Relaxed structures from a DFT study of a single Mo adatom on two layers of pseudomorphic Ag on Mo(110)

They can include metastable forms and reference structures, such as a clean host or a free molecule. Learned potentials proposed many of the starting structures, and made any amorphous part.

A clean slab (Ag32Mo48), relaxed in r2SCAN+rVV10 with the first 32 atoms held:
80
Lattice="10.8887 0 0 -3.6296 10.266 0 0 0 24.4" pbc="T T F"
Mo 0 0 2
Mo 2.722 0 2
Mo 5.444 0 2
Mo 8.167 0 2
Mo -0.907 2.567 2
Mo 1.815 2.567 2
Mo 4.537 2.567 2
Mo 7.259 2.567 2
Mo -1.815 5.133 2
Mo 0.908 5.133 2
Mo 3.63 5.133 2
Mo 6.352 5.133 2
Mo -2.722 7.7 2
Mo 0 7.7 2
Mo 2.722 7.7 2
Mo 5.444 7.7 2
Mo 0.907 1.283 4.223
Mo 3.63 1.283 4.223
Mo 6.352 1.283 4.223
Mo 9.074 1.283 4.223
Mo 0 3.85 4.223
Mo 2.722 3.85 4.223
Mo 5.444 3.85 4.223
Mo 8.167 3.85 4.223
Mo -0.907 6.416 4.223
Mo 1.815 6.416 4.223
Mo 4.537 6.416 4.223
Mo 7.259 6.416 4.223
Mo -1.815 8.983 4.223
Mo 0.907 8.983 4.223
Mo 3.63 8.983 4.223
Mo 6.352 8.983 4.223
Mo 2.714 0.006 6.398
Mo 5.437 0.006 6.398
Mo 8.159 0.006 6.398
Mo 10.881 0.006 6.398
Mo 1.807 2.572 6.398
Mo 4.529 2.572 6.398
Mo 7.251 2.572 6.398
Mo 9.974 2.572 6.398
Mo 0.9 5.139 6.398
Mo 3.622 5.139 6.398
Mo 6.344 5.139 6.398
Mo 9.066 5.139 6.398
Mo -0.008 7.705 6.398
Mo 2.714 7.705 6.398
Mo 5.437 7.705 6.398
Mo 8.159 7.705 6.398
Ag 1.084 1.159 8.781
Ag 3.806 1.159 8.781
Ag 6.529 1.159 8.781
Ag 9.251 1.159 8.781
Ag 0.177 3.725 8.781
Ag 2.899 3.725 8.781
Ag 5.621 3.725 8.781
Ag 8.343 3.725 8.781
Ag -0.731 6.292 8.781
Ag 1.992 6.292 8.781
Ag 4.714 6.292 8.781
Ag 7.436 6.292 8.781
Ag -1.638 8.858 8.781
Ag 1.084 8.858 8.781
Ag 3.806 8.858 8.781
Ag 6.528 8.858 8.781
Ag -0.447 2.241 11.124
Ag 2.275 2.241 11.124
Ag 4.998 2.241 11.124
Ag 7.72 2.241 11.124
Ag -1.354 4.808 11.124
Ag 1.368 4.808 11.124
Ag 4.09 4.808 11.124
Ag 6.812 4.808 11.124
Ag -2.262 7.374 11.124
Ag 0.461 7.374 11.124
Ag 3.183 7.374 11.124
Ag 5.905 7.374 11.124
Ag -3.169 9.941 11.124
Ag -0.447 9.941 11.124
Ag 2.275 9.941 11.124
Ag 4.998 9.941 11.124

A clean slab (Ag32Mo48), relaxed in PBEsol with the first 32 atoms held:
80
Lattice="10.8412 0 0 -3.6138 10.2212 0 0 0 24.2936" pbc="T T F"
Mo 0 0 1.991
Mo 2.711 0 1.991
Mo 5.421 0 1.991
Mo 8.131 0 1.991
Mo -0.903 2.555 1.991
Mo 1.807 2.555 1.991
Mo 4.517 2.555 1.991
Mo 7.228 2.555 1.991
Mo -1.807 5.111 1.991
Mo 0.904 5.111 1.991
Mo 3.614 5.111 1.991
Mo 6.324 5.111 1.991
Mo -2.71 7.666 1.991
Mo 0 7.666 1.991
Mo 2.71 7.666 1.991
Mo 5.421 7.666 1.991
Mo 0.904 1.278 4.204
Mo 3.614 1.278 4.204
Mo 6.324 1.278 4.204
Mo 9.034 1.278 4.204
Mo 0 3.833 4.204
Mo 2.71 3.833 4.204
Mo 5.421 3.833 4.204
Mo 8.131 3.833 4.204
Mo -0.903 6.388 4.204
Mo 1.807 6.388 4.204
Mo 4.517 6.388 4.204
Mo 7.228 6.388 4.204
Mo -1.807 8.944 4.204
Mo 0.904 8.944 4.204
Mo 3.614 8.944 4.204
Mo 6.324 8.944 4.204
Mo 2.697 0.01 6.37
Mo 5.408 0.01 6.37
Mo 8.118 0.01 6.37
Mo 10.828 0.01 6.37
Mo 1.794 2.565 6.37
Mo 4.504 2.565 6.37
Mo 7.214 2.565 6.37
Mo 9.925 2.565 6.37
Mo 0.89 5.12 6.37
Mo 3.601 5.12 6.37
Mo 6.311 5.12 6.37
Mo 9.021 5.12 6.37
Mo -0.013 7.676 6.37
Mo 2.697 7.676 6.37
Mo 5.408 7.676 6.37
Mo 8.118 7.676 6.37
Ag 1.144 1.108 8.73
Ag 3.854 1.108 8.73
Ag 6.564 1.108 8.73
Ag 9.275 1.108 8.73
Ag 0.24 3.663 8.73
Ag 2.951 3.663 8.73
Ag 5.661 3.663 8.73
Ag 8.371 3.663 8.73
Ag -0.663 6.219 8.73
Ag 2.047 6.219 8.73
Ag 4.757 6.219 8.73
Ag 7.468 6.219 8.73
Ag -1.567 8.774 8.73
Ag 1.144 8.774 8.73
Ag 3.854 8.774 8.73
Ag 6.564 8.774 8.73
Ag -0.361 2.172 11.053
Ag 2.35 2.172 11.053
Ag 5.06 2.172 11.053
Ag 7.77 2.172 11.053
Ag -1.264 4.727 11.053
Ag 1.446 4.727 11.053
Ag 4.157 4.727 11.053
Ag 6.867 4.727 11.053
Ag -2.168 7.282 11.053
Ag 0.543 7.282 11.053
Ag 3.253 7.282 11.053
Ag 5.963 7.282 11.053
Ag -3.071 9.838 11.053
Ag -0.361 9.838 11.053
Ag 2.35 9.838 11.053
Ag 5.06 9.838 11.053

A clean slab (Ag32Mo48), relaxed in RPBE with the first 32 atoms held:
80
Lattice="10.9981 0 0 -3.666 10.3691 0 0 0 24.6452" pbc="T T F"
Mo 0 0 2.02
Mo 2.75 0 2.02
Mo 5.499 0 2.02
Mo 8.249 0 2.02
Mo -0.916 2.592 2.02
Mo 1.833 2.592 2.02
Mo 4.583 2.592 2.02
Mo 7.332 2.592 2.02
Mo -1.833 5.185 2.02
Mo 0.917 5.185 2.02
Mo 3.666 5.185 2.02
Mo 6.416 5.185 2.02
Mo -2.749 7.777 2.02
Mo 0 7.777 2.02
Mo 2.75 7.777 2.02
Mo 5.499 7.777 2.02
Mo 0.917 1.296 4.265
Mo 3.666 1.296 4.265
Mo 6.416 1.296 4.265
Mo 9.165 1.296 4.265
Mo 0 3.889 4.265
Mo 2.75 3.889 4.265
Mo 5.499 3.889 4.265
Mo 8.249 3.889 4.265
Mo -0.916 6.481 4.265
Mo 1.833 6.481 4.265
Mo 4.583 6.481 4.265
Mo 7.332 6.481 4.265
Mo -1.833 9.073 4.265
Mo 0.917 9.073 4.265
Mo 3.666 9.073 4.265
Mo 6.416 9.073 4.265
Mo 2.74 0.007 6.458
Mo 5.49 0.007 6.458
Mo 8.239 0.007 6.458
Mo 10.989 0.007 6.458
Mo 1.823 2.599 6.458
Mo 4.573 2.599 6.458
Mo 7.323 2.599 6.458
Mo 10.072 2.599 6.458
Mo 0.907 5.192 6.458
Mo 3.657 5.192 6.458
Mo 6.406 5.192 6.458
Mo 9.156 5.192 6.458
Mo -0.01 7.784 6.458
Mo 2.74 7.784 6.458
Mo 5.49 7.784 6.458
Mo 8.239 7.784 6.458
Ag 1.131 1.145 8.906
Ag 3.881 1.145 8.906
Ag 6.63 1.145 8.906
Ag 9.38 1.145 8.906
Ag 0.215 3.737 8.906
Ag 2.964 3.737 8.906
Ag 5.714 3.737 8.906
Ag 8.463 3.737 8.906
Ag -0.702 6.329 8.906
Ag 2.048 6.329 8.906
Ag 4.797 6.329 8.906
Ag 7.547 6.329 8.906
Ag -1.618 8.921 8.906
Ag 1.131 8.921 8.906
Ag 3.881 8.921 8.906
Ag 6.63 8.921 8.906
Ag -0.412 2.236 11.374
Ag 2.338 2.236 11.374
Ag 5.087 2.236 11.374
Ag 7.837 2.236 11.374
Ag -1.328 4.828 11.374
Ag 1.421 4.828 11.374
Ag 4.171 4.828 11.374
Ag 6.92 4.828 11.374
Ag -2.245 7.42 11.374
Ag 0.505 7.42 11.374
Ag 3.254 7.42 11.374
Ag 6.004 7.42 11.374
Ag -3.161 10.013 11.374
Ag -0.412 10.013 11.374
Ag 2.338 10.013 11.374
Ag 5.087 10.013 11.374
